Relaxed structures from a DFT study of one Ne atom in fluorosilicate glass (SiOF) with 7% F (modelled as Si36F8O68)

They can include metastable forms, forms that only their symmetry keeps from distorting, and reference structures, such as a clean host or a free molecule. Many lattices were held, and may come from another functional. Learned potentials proposed many of the starting structures, and made any amorphous part.

A cell of the film with one added Ne (8 F, 1 Ne, 68 O and 36 Si atoms), relaxed in r2SCAN+rVV10:
113
Lattice="11.9523 0.2526 0.0195 0.2552 12.1574 0.1109 0.0205 0.1107 12.0461" pbc="T T T"
Si 3.596 1.252 0.138
O 8.89 10.151 0.18
F 4.386 6.914 0.381
O 1.061 8.775 0.647
Si 7.452 10.063 0.926
O 9.391 1.028 0.998
O 7.934 6.284 0.951
O 10.549 8.268 1.115
O 3.864 10.447 1.065
O 3.435 0.795 1.693
O 7.416 8.692 1.765
Si 11.912 8.809 1.828
O 7.239 11.271 1.978
Si 7.603 7.173 2.259
Si 3.408 11.427 2.286
O 11.517 10.235 2.492
Si 9.795 1.073 2.555
O 11.352 0.69 2.732
O 1.863 11.207 2.669
O 6.208 6.706 2.939
O 0.598 7.58 2.917
O 9.528 2.538 3.173
F 3.492 4.374 3.24
Si 0.353 11.193 3.206
O 8.777 7.069 3.364
Si 7.698 11.515 3.506
O 9.168 12.165 3.513
O 4.257 11.083 3.608
F 6.411 0.36 4.044
O 4.431 8.483 3.971
Si 5.461 7.259 4.263
O 11.071 6.251 4.385
Si 0.225 7.164 4.432
O 7.714 10.143 4.352
O 9.01 4.711 4.494
Si 9.096 3.119 4.611
Si 9.468 6.239 4.56
Ne 2.225 1.466 4.661
Si 4.026 4.555 4.712
Si 4.246 9.919 4.718
O 12.187 11.222 4.823
O 4.662 6.023 4.905
O 7.622 2.607 5.024
O 5.109 3.402 4.995
O 1.504 6.617 5.24
O 11.549 8.684 5.225
O 6.591 7.884 5.262
Si 6.913 9.446 5.585
O 2.886 9.918 5.573
O 10.132 2.64 5.749
O 5.478 10.181 5.738
O 2.805 4.412 5.756
Si 6.432 3.245 5.888
Si 11.687 10.138 5.912
O 9.119 6.893 5.993
F 6.874 4.698 6.375
Si 1.861 5.546 6.397
O 10.242 10.537 6.512
O 0.045 1.002 6.897
O 7.763 9.63 6.922
O 0.552 4.874 7.034
O 0.811 9.818 7.109
Si 2.39 10.197 7.083
Si 10.619 2.072 7.171
O 6.16 2.373 7.202
O 2.536 11.774 7.441
F 2.637 6.32 7.538
Si 9.241 6.963 7.593
Si 9.215 9.881 7.581
F 2.24 2.16 7.728
Si 1.366 0.845 7.815
O 9.504 1.131 7.856
O 9.764 8.429 8.046
O 3.258 9.315 8.114
O 10.938 3.309 8.171
Si 11.465 4.825 8.246
O 10.236 5.844 8.155
F 7.806 6.737 8.216
Si 6.565 2.291 8.754
O 9.038 10.887 8.822
Si 8.713 0.311 9.015
O 7.163 0.809 9.045
O 7.75 3.354 9.148
O 0.859 0.657 9.322
O 5.27 2.684 9.647
F 0.232 4.763 9.617
Si 3.291 8.951 9.688
O 4.043 7.54 9.928
O 1.741 8.931 10.168
O 9.381 0.542 10.46
O 4.071 10.112 10.498
O 8.54 5.417 10.633
Si 8.115 3.871 10.653
O 4.694 5.086 10.714
Si 0.859 0.587 10.927
O 6.48 7.065 10.901
O 11.154 9.608 10.927
Si 5.225 3.585 11.007
Si 4.915 6.668 10.966
O 9.006 7.929 11.072
O 9.349 3.049 11.261
Si 0.78 9.6 11.27
O 4.564 0.266 11.435
Si 7.984 6.717 11.4
O 1.081 11.179 11.442
O 2.157 1.335 11.499
O 11.523 1.599 11.54
Si 9.916 1.575 11.575
O 6.762 3.676 11.551
Si 9.911 9.046 11.814
Si 4.768 10.813 11.762
O 6.266 10.227 11.905
O 4.269 2.831 12.064

A cell of the film with one added Ne (8 F, 1 Ne, 68 O and 36 Si atoms), relaxed in r2SCAN+rVV10:
113
Lattice="11.9523 0.2526 0.0195 0.2552 12.1574 0.1109 0.0205 0.1107 12.0461" pbc="T T T"
O 4.263 2.71 0.045
Si 3.603 1.245 0.159
O 8.892 10.141 0.198
F 4.41 6.92 0.402
O 1.069 8.782 0.663
Si 7.454 10.053 0.943
O 9.398 1.015 1.012
O 7.935 6.276 0.962
O 10.559 8.261 1.129
O 3.864 10.438 1.08
O 3.444 0.785 1.713
O 7.416 8.681 1.782
Si 11.921 8.805 1.841
O 7.242 11.26 1.996
Si 7.606 7.161 2.273
Si 3.412 11.417 2.303
O 11.521 10.229 2.508
Si 9.798 1.064 2.57
O 1.867 11.205 2.691
O 11.355 0.684 2.753
O 0.608 7.576 2.93
O 6.213 6.691 2.957
O 9.525 2.53 3.184
F 3.524 4.375 3.236
Si 0.356 11.187 3.225
O 8.781 7.056 3.375
Si 7.702 11.504 3.523
O 9.172 12.155 3.527
O 4.263 11.068 3.623
O 4.438 8.472 3.985
F 6.416 0.349 4.062
Si 5.467 7.248 4.28
O 11.079 6.244 4.392
Si 0.23 7.159 4.443
O 7.72 10.133 4.37
O 9.02 4.7 4.513
Si 9.101 3.108 4.625
Si 9.476 6.229 4.571
Si 4.035 4.547 4.717
Si 4.251 9.906 4.734
O 0.237 10.959 4.821
O 4.666 6.016 4.928
O 7.628 2.598 5.044
O 5.117 3.396 5.008
O 11.548 8.676 5.235
O 1.508 6.615 5.256
O 6.598 7.874 5.278
Si 6.918 9.435 5.601
O 2.891 9.904 5.588
O 2.798 4.397 5.741
O 10.14 2.621 5.757
O 5.482 10.17 5.754
Si 6.438 3.241 5.904
Si 11.689 10.127 5.928
O 9.128 6.888 6.002
F 6.883 4.695 6.386
Si 1.864 5.529 6.399
O 10.246 10.526 6.532
O 0.049 0.984 6.909
O 7.767 9.619 6.94
O 0.553 4.859 7.034
O 0.815 9.801 7.122
Si 2.393 10.181 7.098
Si 10.623 2.055 7.181
O 6.162 2.374 7.221
F 2.649 6.287 7.545
O 2.539 11.755 7.46
Si 9.246 6.953 7.604
Si 9.218 9.87 7.6
F 2.251 2.147 7.705
Si 1.375 0.835 7.821
O 9.508 1.117 7.869
O 9.768 8.417 8.064
O 3.263 9.298 8.129
O 10.94 3.296 8.178
Si 11.468 4.812 8.249
O 10.24 5.832 8.162
F 7.811 6.724 8.224
Si 6.569 2.286 8.771
O 9.039 10.877 8.84
Si 8.715 0.302 9.03
O 7.165 0.802 9.058
O 7.757 3.347 9.166
O 0.88 0.671 9.334
F 0.24 4.748 9.618
O 5.277 2.679 9.668
Si 3.295 8.94 9.704
O 4.045 7.53 9.948
O 1.743 8.924 10.181
O 9.383 0.535 10.474
O 4.074 10.102 10.513
O 8.55 5.409 10.647
Si 8.123 3.864 10.671
O 4.698 5.08 10.742
Si 0.869 0.588 10.939
O 6.49 7.057 10.905
O 11.158 9.607 10.943
Si 5.232 3.578 11.029
Si 4.924 6.663 10.984
O 9.015 7.921 11.086
O 9.355 3.041 11.28
Si 0.785 9.599 11.282
Si 7.991 6.71 11.411
O 1.09 11.178 11.444
O 4.565 0.257 11.451
O 2.162 1.335 11.523
O 11.529 1.592 11.55
Si 9.921 1.567 11.589
O 6.77 3.674 11.57
Ne 1.719 6.153 11.583
Si 9.917 9.039 11.83
Si 4.769 10.804 11.777
O 6.268 10.218 11.923

A cell of the film with one added Ne (8 F, 1 Ne, 68 O and 36 Si atoms), relaxed in r2SCAN+rVV10:
113
Lattice="11.9523 0.2526 0.0195 0.2552 12.1574 0.1109 0.0205 0.1107 12.0461" pbc="T T T"
O 4.265 2.71 0.042
Si 3.606 1.246 0.16
O 8.876 10.151 0.178
F 4.4 6.923 0.39
O 1.053 8.784 0.647
O 7.924 6.279 0.946
Si 7.441 10.056 0.928
O 9.393 1.027 0.998
O 10.542 8.274 1.115
O 3.849 10.44 1.068
O 3.457 0.786 1.714
O 7.415 8.686 1.771
Si 11.906 8.813 1.828
O 7.224 11.267 1.976
Si 7.599 7.164 2.258
Si 3.407 11.419 2.295
Ne 6.602 3.561 2.388
O 11.514 10.238 2.495
Si 9.786 1.071 2.558
O 11.343 0.691 2.745
O 1.858 11.219 2.678
O 6.205 6.698 2.942
O 0.589 7.58 2.914
O 9.513 2.534 3.178
F 3.562 4.368 3.204
Si 0.348 11.195 3.213
O 8.776 7.054 3.36
Si 7.682 11.518 3.503
O 9.156 12.16 3.507
O 4.253 11.057 3.614
F 6.398 0.373 4.031
O 4.422 8.462 3.983
Si 5.463 7.247 4.27
O 11.07 6.243 4.383
Si 0.218 7.162 4.428
O 7.694 10.152 4.357
O 9.005 4.702 4.508
Si 9.096 3.11 4.622
Si 9.466 6.23 4.56
Si 4.043 4.539 4.696
Si 4.235 9.898 4.727
O 12.184 11.216 4.829
O 4.676 6.005 4.918
O 5.115 3.385 5.011
O 7.631 2.59 5.057
O 1.501 6.621 5.236
O 11.537 8.68 5.22
O 6.594 7.88 5.261
Si 6.905 9.443 5.589
O 2.873 9.9 5.578
O 10.147 2.629 5.747
O 2.785 4.394 5.695
O 5.464 10.165 5.751
Si 6.434 3.231 5.908
Si 11.678 10.13 5.914
O 9.118 6.894 5.988
F 6.875 4.684 6.395
Si 1.864 5.527 6.369
O 10.234 10.533 6.511
O 0.042 0.982 6.91
O 7.757 9.628 6.925
O 0.557 4.859 7.015
O 0.799 9.802 7.112
Si 2.378 10.179 7.089
Si 10.621 2.063 7.174
O 6.151 2.358 7.22
F 2.664 6.276 7.51
O 2.529 11.752 7.453
Si 9.244 6.96 7.589
Si 9.21 9.878 7.583
F 2.254 2.147 7.674
Si 1.375 0.84 7.812
O 9.497 1.131 7.859
O 9.761 8.426 8.047
O 10.246 5.842 8.142
O 3.248 9.294 8.117
O 10.941 3.305 8.169
Si 11.473 4.821 8.232
F 7.812 6.726 8.215
Si 6.562 2.284 8.769
O 9.036 10.884 8.824
Si 8.714 0.308 9.021
O 7.164 0.804 9.065
O 7.749 3.352 9.15
O 0.896 0.695 9.332
F 0.246 4.765 9.599
O 5.27 2.679 9.665
Si 3.281 8.939 9.693
O 4.032 7.529 9.938
O 1.73 8.922 10.17
O 9.393 0.537 10.461
O 4.059 10.104 10.5
O 8.549 5.416 10.631
Si 8.12 3.871 10.652
O 4.685 5.08 10.735
Si 0.869 0.596 10.934
O 6.479 7.054 10.889
O 11.144 9.614 10.928
Si 5.228 3.582 11.023
Si 4.913 6.663 10.973
O 9.001 7.929 11.072
O 9.352 3.046 11.259
Si 0.772 9.603 11.267
O 4.561 0.256 11.443
Si 7.982 6.713 11.395
O 1.08 11.182 11.425
O 2.159 1.334 11.537
O 11.528 1.601 11.542
Si 9.921 1.574 11.576
O 6.769 3.684 11.553
Si 9.902 9.049 11.815
Si 4.756 10.803 11.765
O 6.252 10.209 11.91

A cell of the film with one added Ne (8 F, 1 Ne, 68 O and 36 Si atoms), relaxed in r2SCAN+rVV10:
113
Lattice="11.9523 0.2526 0.0195 0.2552 12.1574 0.1109 0.0205 0.1107 12.0461" pbc="T T T"
Si 3.608 1.248 0.14
O 8.892 10.147 0.18
F 4.411 6.921 0.379
O 1.069 8.778 0.643
O 7.918 6.286 0.942
Si 7.455 10.059 0.926
O 9.401 1.021 0.994
O 10.557 8.267 1.112
O 3.865 10.443 1.061
Ne 10.537 5.004 1.495
O 3.449 0.79 1.694
O 7.419 8.691 1.77
Si 11.921 8.808 1.824
O 7.242 11.269 1.976
Si 7.603 7.169 2.256
Si 3.416 11.422 2.284
O 11.526 10.233 2.489
Si 9.8 1.068 2.552
O 11.358 0.687 2.734
O 1.87 11.211 2.672
O 6.212 6.701 2.945
O 0.607 7.578 2.912
O 9.529 2.534 3.165
F 3.525 4.386 3.233
Si 0.359 11.191 3.206
O 8.783 7.059 3.355
Si 7.702 11.513 3.503
O 9.174 12.159 3.508
O 4.266 11.073 3.604
F 6.417 0.359 4.041
O 4.437 8.477 3.975
Si 5.469 7.257 4.27
O 11.08 6.248 4.377
Si 0.231 7.162 4.426
O 7.718 10.143 4.352
O 9.021 4.704 4.494
Si 9.104 3.113 4.606
Si 9.476 6.234 4.552
Si 4.04 4.556 4.713
Si 4.252 9.914 4.718
O 0.24 10.964 4.802
O 4.674 6.023 4.922
O 7.631 2.601 5.026
O 5.121 3.403 5
O 1.511 6.619 5.237
O 11.552 8.681 5.218
O 6.601 7.885 5.265
Si 6.919 9.447 5.586
O 2.891 9.916 5.571
O 10.143 2.628 5.739
O 2.805 4.407 5.74
O 5.483 10.18 5.739
Si 6.445 3.244 5.891
Si 11.692 10.132 5.91
O 9.127 6.892 5.983
F 6.893 4.695 6.377
Si 1.867 5.541 6.388
O 10.248 10.533 6.511
O 0.052 0.991 6.893
O 7.768 9.633 6.924
O 0.558 4.872 7.027
O 0.816 9.809 7.105
Si 2.394 10.189 7.082
Si 10.626 2.064 7.164
O 6.172 2.372 7.206
O 2.54 11.764 7.446
F 2.648 6.308 7.531
Si 9.246 6.96 7.584
Si 9.221 9.878 7.581
F 2.25 2.154 7.701
Si 1.375 0.842 7.809
O 9.51 1.126 7.851
O 9.769 8.424 8.042
O 10.239 5.839 8.145
O 3.264 9.306 8.111
O 10.944 3.304 8.16
Si 11.469 4.821 8.236
F 7.811 6.733 8.206
Si 6.576 2.289 8.757
O 9.048 10.883 8.823
Si 8.723 0.308 9.014
O 7.174 0.806 9.049
O 7.762 3.352 9.15
O 0.875 0.673 9.32
F 0.233 4.758 9.609
O 5.283 2.682 9.651
Si 3.295 8.945 9.685
O 4.043 7.533 9.928
O 1.744 8.928 10.163
O 9.397 0.542 10.456
O 4.075 10.106 10.494
O 8.552 5.416 10.634
Si 8.128 3.87 10.655
O 4.703 5.083 10.72
Si 0.871 0.591 10.925
O 6.489 7.063 10.877
O 11.158 9.61 10.925
Si 5.237 3.582 11.012
Si 4.925 6.667 10.961
O 9.014 7.927 11.07
O 9.361 3.048 11.263
Si 0.785 9.601 11.264
O 4.573 0.26 11.434
Si 7.988 6.717 11.392
O 1.09 11.18 11.43
O 2.168 1.334 11.503
O 11.536 1.6 11.54
Si 9.928 1.573 11.573
O 6.775 3.677 11.554
Si 9.916 9.045 11.814
Si 4.772 10.807 11.759
O 6.269 10.218 11.905
O 4.285 2.825 12.07

A cell of the film with one added Ne (8 F, 1 Ne, 68 O and 36 Si atoms), relaxed in r2SCAN+rVV10:
113
Lattice="11.9523 0.2526 0.0195 0.2552 12.1574 0.1109 0.0205 0.1107 12.0461" pbc="T T T"
Si 3.635 1.257 0.165
O 8.892 10.144 0.156
F 4.448 6.943 0.378
O 1.082 8.836 0.636
O 7.938 6.27 0.918
Si 7.459 10.053 0.911
O 9.433 1.033 0.987
O 10.579 8.298 1.109
O 3.862 10.459 1.066
O 3.514 0.802 1.723
O 7.429 8.679 1.747
Si 11.94 8.848 1.819
O 7.254 11.261 1.964
Si 7.611 7.155 2.229
Si 3.434 11.44 2.297
O 11.543 10.27 2.49
Si 9.807 1.089 2.551
O 1.882 11.261 2.679
O 11.364 0.72 2.761
O 6.221 6.688 2.919
O 0.629 7.614 2.905
O 9.514 2.554 3.157
Si 0.373 11.224 3.218
F 3.454 4.378 3.285
O 8.794 7.036 3.319
Si 7.71 11.516 3.491
O 9.176 12.174 3.497
O 4.274 11.066 3.614
F 6.419 0.36 4.024
O 4.45 8.47 3.953
Si 5.482 7.25 4.245
O 7.729 10.147 4.342
O 11.092 6.263 4.352
Si 0.238 7.183 4.412
O 9.046 4.71 4.533
Si 9.489 6.244 4.534
Si 9.099 3.115 4.609
Si 4.021 4.565 4.744
Si 4.26 9.896 4.715
O 0.256 10.976 4.812
O 4.685 6.023 4.906
O 7.615 2.621 5.012
O 5.094 3.402 5.018
O 1.506 6.64 5.243
O 6.618 7.88 5.234
O 11.541 8.697 5.198
Si 6.932 9.44 5.57
O 2.899 9.883 5.566
O 10.131 2.587 5.73
O 5.491 10.16 5.735
O 2.816 4.458 5.811
Si 6.43 3.245 5.892
O 9.127 6.948 5.94
Si 11.698 10.136 5.909
F 6.873 4.696 6.383
Si 1.857 5.592 6.424
O 10.26 10.538 6.522
O 11.979 1.19 6.931
O 7.78 9.625 6.909
O 0.551 4.924 7.071
O 0.825 9.781 7.1
Si 2.401 10.166 7.076
Si 10.617 2.041 7.161
O 6.174 2.361 7.203
O 2.54 11.741 7.432
F 2.267 2.143 7.478
Si 9.21 6.972 7.543
F 2.618 6.391 7.558
Si 9.227 9.873 7.58
Si 1.402 0.851 7.756
O 9.491 1.125 7.86
O 9.766 8.414 8.038
O 10.96 3.294 8.134
O 10.152 5.795 8.074
F 7.764 6.77 8.146
O 3.279 9.299 8.11
Si 11.417 4.832 8.228
Si 6.579 2.283 8.755
O 9.039 10.874 8.825
Si 8.71 0.298 9.02
O 7.16 0.796 9.056
O 7.774 3.339 9.138
O 1.012 0.81 9.307
O 5.29 2.692 9.65
Ne 2.489 3.668 9.743
F 12.04 5.064 9.657
Si 3.306 8.935 9.684
O 4.069 7.532 9.923
O 1.753 8.894 10.157
O 9.387 0.534 10.46
O 4.068 10.103 10.501
Si 8.147 3.865 10.637
O 8.56 5.415 10.599
O 4.744 5.094 10.734
Si 0.913 0.621 10.898
O 6.519 7.084 10.863
O 11.169 9.62 10.908
Si 5.262 3.586 11.015
Si 4.958 6.679 10.96
O 9.05 7.918 11.062
O 9.386 3.05 11.242
Si 0.799 9.612 11.234
O 1.114 11.194 11.322
O 4.573 0.265 11.43
Si 8.014 6.715 11.372
O 11.549 1.592 11.495
O 6.803 3.665 11.548
O 2.172 1.337 11.585
Si 9.944 1.573 11.558
Si 9.933 9.052 11.802
Si 4.767 10.812 11.76
O 6.264 10.219 11.902
O 4.31 2.833 12.076

A cell of the film with one added Ne (8 F, 1 Ne, 68 O and 36 Si atoms), relaxed in r2SCAN+rVV10:
113
Lattice="11.9523 0.2526 0.0195 0.2552 12.1574 0.1109 0.0205 0.1107 12.0461" pbc="T T T"
Si 3.587 1.23 0.141
O 8.877 10.138 0.192
F 4.392 6.926 0.406
O 1.047 8.751 0.642
Si 7.438 10.046 0.934
O 9.391 0.997 0.991
O 7.912 6.273 0.952
O 10.536 8.245 1.114
O 3.854 10.426 1.071
O 3.416 0.774 1.695
O 7.402 8.678 1.779
Si 11.901 8.783 1.825
O 7.22 11.257 1.983
Si 7.59 7.157 2.265
Si 3.396 11.406 2.29
Si 9.79 1.051 2.549
O 11.505 10.208 2.492
O 11.345 0.662 2.736
O 1.853 11.18 2.678
O 0.592 7.557 2.913
O 6.2 6.685 2.953
O 9.528 2.52 3.157
Si 0.341 11.164 3.209
F 3.428 4.385 3.328
O 8.768 7.051 3.366
Si 7.683 11.505 3.508
O 9.154 12.153 3.51
O 4.247 11.069 3.613
F 6.395 0.349 4.044
O 4.433 8.473 3.971
Si 5.461 7.252 4.275
O 11.062 6.226 4.374
Si 0.22 7.133 4.425
O 7.706 10.138 4.36
O 9.005 4.687 4.48
Si 9.095 3.096 4.597
Si 9.46 6.215 4.556
Si 4.239 9.905 4.722
Si 4.021 4.563 4.777
O 12.174 11.189 4.825
O 4.666 6.029 4.945
O 7.621 2.574 5.007
O 5.115 3.411 5.013
O 1.5 6.57 5.223
O 11.552 8.65 5.231
O 6.593 7.879 5.269
Si 6.906 9.441 5.592
O 2.879 9.891 5.576
O 10.129 2.618 5.738
O 5.469 10.171 5.744
Si 6.451 3.233 5.883
O 2.843 4.429 5.872
Si 11.682 10.105 5.917
O 9.118 6.865 5.993
F 6.942 4.677 6.347
Si 1.829 5.545 6.429
O 10.238 10.505 6.518
O 0.034 0.98 6.898
O 7.753 9.622 6.931
O 0.512 4.847 7.02
O 0.806 9.79 7.113
Si 2.383 10.173 7.086
Si 10.605 2.048 7.163
O 6.171 2.378 7.206
O 2.525 11.751 7.437
F 2.508 6.38 7.589
Si 9.225 6.941 7.594
Si 9.206 9.861 7.59
F 2.226 2.134 7.739
Si 1.353 0.817 7.818
O 9.483 1.107 7.839
Ne 5.174 5.783 7.974
O 9.748 8.405 8.052
O 3.256 9.297 8.12
O 10.912 3.283 8.17
Si 11.438 4.799 8.244
O 10.209 5.819 8.168
F 7.786 6.723 8.208
Si 6.561 2.287 8.76
O 9.029 10.872 8.828
Si 8.7 0.298 9.011
O 7.151 0.8 9.049
O 7.751 3.343 9.16
O 0.849 0.616 9.323
O 5.264 2.689 9.649
F 0.22 4.735 9.607
Si 3.274 8.938 9.695
O 4.012 7.524 9.955
O 1.719 8.934 10.161
O 9.379 0.54 10.449
O 4.056 10.097 10.503
O 8.531 5.408 10.64
Si 8.107 3.862 10.666
O 4.665 5.076 10.759
Si 0.849 0.57 10.93
O 6.463 7.047 10.895
O 11.135 9.597 10.93
Si 5.212 3.575 11.02
Si 4.896 6.659 10.988
O 8.983 7.922 11.074
O 9.337 3.04 11.28
Si 0.761 9.589 11.273
O 4.56 0.245 11.444
Si 7.965 6.706 11.402
O 2.153 1.314 11.492
O 11.518 1.598 11.532
O 1.058 11.167 11.466
Si 9.911 1.565 11.573
O 6.751 3.67 11.56
Si 9.894 9.032 11.819
Si 4.758 10.792 11.768
O 6.255 10.202 11.91
O 4.265 2.805 12.074
